Relaxed structures from a DFT study of Pt on Si's site at the perfect 60° dislocation in Si (Fd-3m)

They can include metastable forms and reference structures, such as a clean host or a free molecule. Learned potentials proposed many of the starting structures, and made any amorphous part.

The defect in the dipole's cell (PtSi575, charge +2), relaxed in r2SCAN:
576
Lattice="18.2425 -18.9558 -1.0481 21.6862 18.9558 0.6063 0 0 15.3992" pbc="T T T"
Si 23.803 -0.427 -0.151
Si 17.626 -2.759 -0.065
Si 25.938 0.403 -0.133
Si 19.813 -16.2 0
Si 15.436 -15.435 0.036
Si 22.099 -15.4 0.015
Si 20.044 -6.726 0.047
Si 15.472 -3.596 -0.002
Si 22.098 -3.57 -0.029
Si 24.308 -2.756 -0.001
Si 15.622 -13.084 0.119
Si 22.27 -13.032 0.066
Si 17.831 -12.256 0.077
Si 24.545 -12.268 0.109
Si 17.884 -9.894 0.098
Si 24.593 -9.873 0.108
Si 20.096 -9.091 0.077
Si 13.495 -6.835 0.136
Si 26.843 -6.647 0.128
Si 15.639 -5.95 0.077
Si 22.256 -5.934 0.05
Si 11.296 -3.172 0.135
Si 13.533 -9.154 0.162
Si 26.85 -9.073 0.17
Si 29.095 -5.756 0.195
Si 29.095 -3.302 0.158
Si 11.332 -9.889 0.331
Si 10.892 -0.923 0.325
Si 31.534 -2.629 0.353
Si 32.212 -0.316 0.447
Si 9.127 -6.143 0.468
Si 38.788 -0.424 0.504
Si 34.484 0.398 0.509
Si 6.912 -6.793 0.592
Si 9.144 -3.858 0.586
Si 34.889 2.74 0.685
Si 4.995 -2.741 0.751
Si 30.757 3.823 0.874
Si 33.01 6.76 0.864
Si 5.434 -0.405 0.963
Si 7.708 0.317 1.034
Si 1.137 0.412 0.965
Si 30.796 6.109 0.988
Si 8.398 2.626 1.131
Si 28.598 9.855 1.118
Si 29.05 0.839 1.346
Si 10.843 3.295 1.343
Si 10.841 5.747 1.298
Si 26.471 6.739 1.274
Si 13.087 9.062 1.318
Si 26.415 9.077 1.27
Si 24.305 13.065 1.337
Si 28.635 3.092 1.438
Si 17.679 5.912 1.437
Si 24.303 5.92 1.395
Si 13.095 6.636 1.363
Si 19.893 6.705 1.434
Si 19.838 9.071 1.4
Si 15.344 9.862 1.376
Si 22.05 9.874 1.371
Si 22.098 12.236 1.391
Si 15.389 12.257 1.372
Si 17.663 13.02 1.41
Si 24.463 15.419 1.415
Si 15.627 2.729 1.499
Si 17.84 3.546 1.521
Si 24.462 3.571 1.508
Si 17.83 15.389 1.458
Si 20.115 16.186 1.469
Si 22.309 2.737 1.56
Si 13.975 -0.45 1.672
Si 20.528 -0.417 1.741
Si 16.117 0.391 1.666
Si 27.145 -0.331 1.834
Si 22.705 0.394 1.759
Si 16.494 -16.236 1.943
Si 18.736 -15.403 1.929
Si 18.75 -3.569 1.878
Si 14.374 -2.801 1.916
Si 20.938 -2.765 1.873
Si 18.921 -13.041 1.993
Si 21.161 -12.241 1.99
Si 21.215 -9.872 2.002
Si 16.792 -9.099 2.028
Si 23.454 -9.086 2.023
Si 16.734 -6.744 2.004
Si 23.415 -6.707 1.988
Si 18.921 -5.93 1.963
Si 25.649 -5.895 2.031
Si 12.36 -3.904 2.041
Si 25.533 -3.515 1.957
Si 27.775 -2.633 2.027
Si 14.571 -12.263 2.054
Si 14.608 -9.926 2.085
Si 27.974 -9.919 2.114
Si 30.229 -6.62 2.143
Si 12.434 -6.185 2.111
Si 32.518 -5.881 2.245
Si 10.234 -9.162 2.291
Si 32.639 -3.494 2.282
Si 34.985 -2.762 2.343
Si 31.209 0.681 2.318
Si 10.228 -6.862 2.358
Si 35.492 -0.429 2.43
Si 37.759 0.378 2.445
Si 5.867 -5.965 2.536
Si 8.129 -2.946 2.542
Si 5.943 -3.638 2.645
Si 31.749 2.929 2.733
Si 33.948 3.613 2.653
Si 10.847 -0.888 2.771
Si 34.052 5.941 2.76
Si 2.185 -0.394 2.892
Si 4.472 0.41 2.929
Si 8.568 -0.663 2.954
Si 4.947 2.747 2.99
Si 29.71 6.827 2.957
Si 29.695 9.129 3.023
Si 7.295 3.47 3.057
Si 7.418 5.861 3.092
Si 27.545 6.044 3.231
Si 9.708 6.602 3.199
Si 11.963 9.903 3.226
Si 25.321 9.906 3.19
Si 25.352 12.241 3.239
Si 12.152 2.63 3.324
Si 14.288 5.879 3.31
Si 16.524 6.69 3.349
Si 23.198 6.721 3.317
Si 16.483 9.071 3.31
Si 23.14 9.076 3.289
Si 18.722 9.857 3.324
Si 18.773 12.227 3.333
Si 21.013 13.027 3.325
Si 14.403 3.497 3.39
Si 27.63 3.727 3.412
Si 21.011 5.912 3.365
Si 21.191 15.39 3.385
Si 23.433 16.222 3.363
Si 12.692 0.312 3.501
Si 18.992 2.747 3.474
Si 25.55 2.783 3.456
Si 21.178 3.553 3.463
Si 17.217 -0.42 3.636
Si 19.383 0.399 3.637
Si 23.9 -0.4 3.713
Si 26.062 0.471 3.74
Si 19.806 -16.197 3.849
Si 15.482 -3.598 3.844
Si 22.102 -3.559 3.821
Si 11.221 -2.988 3.847
Si 17.633 -2.764 3.793
Si 15.461 -15.436 3.886
Si 22.091 -15.395 3.863
Si 22.266 -13.029 3.916
Si 17.836 -12.255 3.926
Si 17.886 -9.892 3.947
Si 20.099 -9.087 3.925
Si 20.047 -6.721 3.894
Si 15.64 -5.954 3.933
Si 22.261 -5.927 3.899
Si 24.319 -2.747 3.852
Si 15.627 -13.08 3.961
Si 24.541 -12.267 3.957
Si 24.59 -9.874 3.957
Si 13.542 -9.181 4.041
Si 26.847 -9.078 4.02
Si 13.51 -6.87 4.04
Si 26.838 -6.655 3.978
Si 29.09 -5.769 4.042
Si 29.079 -3.322 3.999
Si 11.336 -9.905 4.185
Si 31.509 -2.653 4.196
Si 32.091 -0.327 4.241
Si 9.138 -6.089 4.307
Si 34.418 0.4 4.334
Si 6.924 -6.751 4.435
Si 9.138 -3.792 4.411
Si 38.798 -0.43 4.361
Si 34.924 2.728 4.543
Si 5.018 -2.742 4.613
Si 30.798 3.781 4.732
Si 33.012 6.743 4.718
Si 1.125 0.415 4.811
Si 30.799 6.078 4.842
Si 5.532 -0.416 4.851
Si 7.876 0.297 4.97
Si 8.43 2.632 4.991
Si 28.599 9.897 4.966
Si 26.418 6.87 5.108
Si 26.391 9.177 5.113
Si 10.858 3.303 5.201
Si 10.847 5.752 5.152
Si 24.295 5.941 5.244
Si 13.1 6.638 5.215
Si 13.089 9.062 5.17
Si 15.346 9.86 5.228
Si 22.052 9.875 5.222
Si 22.1 12.238 5.242
Si 15.393 12.252 5.225
Si 24.311 13.059 5.187
Si 28.727 2.966 5.321
Si 17.677 5.91 5.29
Si 19.893 6.704 5.288
Si 19.839 9.071 5.252
Si 17.667 13.015 5.261
Si 17.835 15.382 5.31
Si 24.478 15.417 5.272
Si 20.117 16.183 5.319
Si 15.618 2.73 5.352
Si 22.297 2.751 5.406
Si 17.839 3.542 5.382
Si 24.444 3.585 5.359
Si 13.844 -0.494 5.497
Si 16.014 0.381 5.505
Si 20.542 -0.414 5.574
Si 22.706 0.407 5.579
Si 18.756 -3.568 5.733
Si 20.942 -2.761 5.725
Si 27.236 -0.33 5.714
Si 16.496 -16.236 5.803
Si 18.739 -15.405 5.787
Si 18.921 -13.043 5.846
Si 21.161 -12.242 5.844
Si 23.414 -6.706 5.839
Si 18.931 -5.928 5.815
Si 12.289 -3.732 5.804
Si 25.537 -3.512 5.809
Si 14.378 -2.802 5.755
Si 14.592 -12.274 5.908
Si 14.629 -9.947 5.945
Si 21.214 -9.872 5.854
Si 16.801 -9.094 5.879
Si 23.454 -9.086 5.874
Si 16.745 -6.738 5.855
Si 12.389 -6.056 5.927
Si 25.65 -5.894 5.882
Si 27.786 -2.646 5.877
Si 27.974 -9.917 5.965
Si 30.229 -6.617 5.993
Si 10.241 -9.137 6.129
Si 32.519 -5.878 6.094
Si 32.64 -3.489 6.129
Si 10.223 -6.836 6.196
Si 34.986 -2.762 6.188
Si 31.369 0.647 6.231
Si 35.468 -0.426 6.256
Si 37.749 0.38 6.285
Si 5.882 -5.946 6.392
Si 8.191 -2.94 6.417
Si 29.09 0.874 6.409
Si 5.987 -3.619 6.508
Si 34.005 3.625 6.509
Si 31.823 2.933 6.589
Si 34.073 5.951 6.613
Si 2.164 -0.396 6.725
Si 4.432 0.418 6.74
Si 4.943 2.751 6.831
Si 29.71 6.858 6.786
Si 8.77 -0.715 6.911
Si 7.293 3.483 6.897
Si 7.416 5.869 6.938
Si 29.702 9.157 6.858
Si 27.504 6.186 7.026
Si 9.707 6.607 7.048
Si 27.573 3.906 7.084
Si 23.143 9.086 7.144
Si 11.963 9.905 7.076
Si 25.32 9.931 7.065
Si 25.361 12.263 7.103
Si 12.154 2.601 7.183
Si 14.397 3.489 7.245
Si 14.285 5.873 7.163
Si 21.018 5.916 7.221
Si 16.521 6.688 7.202
Si 23.203 6.729 7.174
Si 16.482 9.069 7.163
Si 18.721 9.856 7.176
Si 18.772 12.225 7.186
Si 21.012 13.025 7.176
Si 21.185 15.387 7.236
Si 23.423 16.218 7.208
Si 19.013 2.752 7.332
Si 25.57 2.794 7.28
Si 21.206 3.556 7.331
Si 12.755 0.289 7.425
Si 17.222 -0.412 7.455
Si 23.824 -0.4 7.541
Si 19.403 0.402 7.473
Si 25.964 0.443 7.544
Si 17.629 -2.755 7.638
Si 19.812 -16.202 7.704
Si 22.099 -15.402 7.718
Si 20.048 -6.72 7.748
Si 15.475 -3.59 7.7
Si 22.106 -3.557 7.672
Si 24.317 -2.738 7.698
Si 15.466 -15.436 7.753
Si 15.631 -13.084 7.823
Si 22.269 -13.033 7.768
Si 17.837 -12.252 7.779
Si 24.544 -12.269 7.81
Si 17.888 -9.891 7.8
Si 24.592 -9.874 7.809
Si 20.099 -9.085 7.778
Si 13.501 -6.826 7.835
Si 26.843 -6.648 7.828
Si 15.644 -5.944 7.778
Si 22.261 -5.924 7.751
Si 11.3 -3.165 7.835
Si 13.543 -9.144 7.861
Si 26.849 -9.074 7.871
Si 29.096 -5.76 7.894
Si 29.095 -3.307 7.853
Si 11.343 -9.872 8.026
Si 10.892 -0.917 8.025
Si 31.536 -2.639 8.051
Si 9.131 -6.131 8.168
Si 38.787 -0.426 8.215
Si 32.219 -0.33 8.155
Si 34.493 0.391 8.215
Si 6.914 -6.768 8.29
Si 9.147 -3.848 8.286
Si 34.932 2.727 8.414
Si 4.995 -2.741 8.451
Si 30.814 3.855 8.526
Si 33.026 6.779 8.555
Si 5.433 -0.406 8.663
Si 7.707 0.317 8.734
Si 1.138 0.408 8.67
Si 30.813 6.139 8.671
Si 8.396 2.625 8.831
Si 28.596 9.887 8.814
Si 29.04 0.937 8.85
Si 28.657 3.196 8.959
Si 10.842 3.295 9.042
Si 10.841 5.747 8.998
Si 26.43 6.856 8.985
Si 13.088 9.062 9.02
Si 26.395 9.165 8.982
Si 24.306 13.065 9.045
Si 17.681 5.914 9.14
Si 24.306 5.94 9.099
Si 13.096 6.636 9.064
Si 19.895 6.708 9.139
Si 19.839 9.073 9.103
Si 15.345 9.861 9.078
Si 22.052 9.876 9.075
Si 22.099 12.237 9.093
Si 15.391 12.256 9.077
Si 17.665 13.019 9.113
Si 24.464 15.418 9.119
Si 15.628 2.731 9.203
Si 17.84 3.548 9.229
Si 24.528 3.593 9.227
Si 17.831 15.388 9.164
Si 20.117 16.186 9.172
Si 22.361 2.758 9.275
Si 13.976 -0.447 9.373
Si 20.553 -0.404 9.443
Si 16.117 0.394 9.369
Si 27.197 -0.282 9.49
Si 22.737 0.412 9.463
Si 18.741 -15.402 9.639
Si 18.758 -3.561 9.58
Si 14.377 -2.796 9.617
Si 20.947 -2.754 9.576
Si 16.501 -16.238 9.664
Si 18.923 -13.04 9.696
Si 21.163 -12.237 9.692
Si 21.219 -9.867 9.703
Si 16.794 -9.096 9.729
Si 23.457 -9.077 9.723
Si 16.738 -6.74 9.705
Si 23.422 -6.696 9.688
Si 18.925 -5.924 9.664
Si 25.657 -5.879 9.729
Si 12.363 -3.896 9.741
Si 25.55 -3.491 9.654
Si 27.791 -2.6 9.715
Si 14.571 -12.261 9.752
Si 14.609 -9.924 9.785
Si 27.974 -9.919 9.814
Si 30.228 -6.618 9.844
Si 12.441 -6.176 9.811
Si 32.517 -5.878 9.949
Si 10.246 -9.141 9.986
Si 32.634 -3.489 9.989
Si 34.98 -2.76 10.047
Si 31.156 0.721 9.963
Si 10.237 -6.846 10.057
Si 35.474 -0.426 10.149
Si 5.867 -5.961 10.242
Si 8.129 -2.944 10.244
Si 37.749 0.379 10.155
Si 5.943 -3.635 10.348
Si 31.728 2.952 10.411
Si 33.939 3.619 10.351
Si 10.846 -0.887 10.471
Si 34.051 5.946 10.453
Si 2.188 -0.397 10.596
Si 4.474 0.408 10.631
Si 29.726 6.885 10.631
Si 8.567 -0.661 10.655
Si 4.948 2.746 10.691
Si 29.707 9.174 10.712
Si 7.296 3.469 10.758
Si 7.418 5.86 10.792
Si 27.557 6.13 10.878
Si 9.708 6.602 10.899
Si 11.962 9.904 10.926
Si 25.319 9.92 10.925
Si 12.15 2.63 11.023
Si 27.813 3.847 10.993
Si 14.287 5.879 11.011
Si 23.202 6.723 11.025
Si 16.483 9.071 11.013
Si 23.142 9.078 10.995
Si 18.723 9.857 11.027
Si 18.774 12.227 11.036
Si 25.351 12.251 10.958
Si 21.015 13.027 11.028
Si 14.4 3.497 11.09
Si 21.016 5.914 11.07
Si 16.524 6.691 11.051
Si 21.192 15.389 11.088
Si 23.435 16.22 11.068
Si 12.691 0.312 11.202
Si 19.008 2.749 11.173
Si 25.714 2.846 11.175
Si 21.198 3.555 11.165
Si 17.224 -0.42 11.334
Si 19.392 0.4 11.335
Si 23.964 -0.365 11.409
Si 26.142 0.522 11.432
Si 15.482 -3.601 11.544
Si 22.122 -3.54 11.52
Si 11.22 -2.988 11.548
Si 17.633 -2.764 11.493
Si 19.811 -16.197 11.554
Si 15.437 -15.434 11.591
Si 22.095 -15.393 11.565
Si 22.268 -13.027 11.616
Si 17.832 -12.253 11.627
Si 17.888 -9.889 11.647
Si 20.101 -9.081 11.625
Si 20.055 -6.713 11.594
Si 15.637 -5.958 11.633
Si 22.27 -5.912 11.598
Si 24.342 -2.72 11.55
Si 15.62 -13.079 11.662
Si 24.543 -12.264 11.657
Si 24.592 -9.871 11.656
Si 13.53 -9.192 11.74
Si 26.848 -9.073 11.719
Si 13.506 -6.878 11.74
Si 26.839 -6.648 11.676
Si 29.088 -5.759 11.741
Si 29.079 -3.307 11.696
Si 11.32 -9.92 11.88
Si 31.493 -2.63 11.894
Si 31.998 -0.281 11.933
Si 9.139 -6.091 12.008
Si 34.359 0.413 12.035
Si 6.924 -6.755 12.139
Si 9.137 -3.794 12.113
Si 38.798 -0.43 12.063
Si 5.019 -2.743 12.318
Si 34.887 2.738 12.253
Si 30.621 3.769 12.341
Si 32.99 6.721 12.407
Si 1.126 0.416 12.511
Si 30.766 6.066 12.51
Si 5.535 -0.418 12.554
Si 7.877 0.296 12.672
Si 8.431 2.631 12.692
Si 28.604 9.893 12.669
Si 26.453 6.819 12.825
Si 26.409 9.139 12.828
Pt 28.604 2.804 12.945
Si 10.857 3.303 12.901
Si 10.847 5.752 12.852
Si 24.311 5.934 12.946
Si 13.099 6.639 12.915
Si 13.088 9.063 12.87
Si 15.345 9.861 12.928
Si 22.053 9.874 12.926
Si 22.101 12.236 12.945
Si 15.391 12.254 12.927
Si 24.312 13.06 12.903
Si 15.616 2.727 13.048
Si 17.677 5.908 12.989
Si 19.893 6.703 12.989
Si 19.839 9.07 12.953
Si 17.665 13.015 12.962
Si 17.833 15.382 13.012
Si 24.479 15.417 12.98
Si 20.115 16.183 13.019
Si 22.34 2.752 13.096
Si 17.837 3.539 13.074
Si 24.5 3.582 13.05
Si 13.842 -0.498 13.195
Si 16.012 0.378 13.201
Si 20.558 -0.412 13.268
Si 22.728 0.406 13.271
Si 18.759 -3.569 13.43
Si 20.946 -2.76 13.422
Si 27.265 -0.282 13.448
Si 16.488 -16.234 13.499
Si 18.734 -15.403 13.484
Si 18.919 -13.041 13.544
Si 21.161 -12.239 13.542
Si 23.421 -6.698 13.538
Si 18.93 -5.929 13.513
Si 12.285 -3.74 13.504
Si 25.553 -3.492 13.509
Si 14.374 -2.808 13.454
Si 14.578 -12.275 13.607
Si 14.622 -9.949 13.644
Si 21.217 -9.869 13.552
Si 16.796 -9.097 13.578
Si 23.457 -9.08 13.572
Si 16.745 -6.741 13.554
Si 12.383 -6.066 13.627
Si 25.658 -5.88 13.581
Si 27.805 -2.615 13.581
Si 27.974 -9.914 13.663
Si 30.227 -6.611 13.692
Si 10.232 -9.157 13.829
Si 32.515 -5.868 13.791
Si 32.632 -3.475 13.824
Si 10.217 -6.853 13.896
Si 34.979 -2.755 13.885
Si 35.446 -0.416 13.943
Si 37.736 0.383 13.978
Si 31.305 0.692 13.954
Si 5.884 -5.955 14.098
Si 8.19 -2.944 14.118
Si 5.987 -3.626 14.212
Si 33.91 3.639 14.191
Si 31.682 2.983 14.251
Si 34.054 5.954 14.311
Si 2.167 -0.393 14.423
Si 4.435 0.42 14.44
Si 29.041 0.931 14.357
Si 4.947 2.752 14.531
Si 29.711 6.82 14.483
Si 8.769 -0.719 14.612
Si 7.296 3.484 14.597
Si 7.417 5.87 14.637
Si 29.694 9.124 14.558
Si 27.555 6.004 14.7
Si 9.708 6.609 14.747
Si 23.147 9.078 14.843
Si 11.963 9.909 14.775
Si 25.335 9.9 14.773
Si 25.368 12.24 14.809
Si 12.153 2.598 14.881
Si 14.396 3.486 14.942
Si 27.644 3.679 14.858
Si 14.284 5.871 14.861
Si 21.021 5.911 14.918
Si 16.52 6.686 14.899
Si 23.208 6.723 14.87
Si 16.48 9.067 14.861
Si 18.719 9.855 14.875
Si 18.77 12.224 14.885
Si 21.01 13.024 14.876
Si 21.184 15.386 14.935
Si 23.421 16.223 14.908
Si 19.009 2.747 15.018
Si 25.552 2.745 14.998
Si 21.202 3.549 15.007
Si 17.221 -0.416 15.148
Si 12.754 0.285 15.123
Si 19.401 0.398 15.162
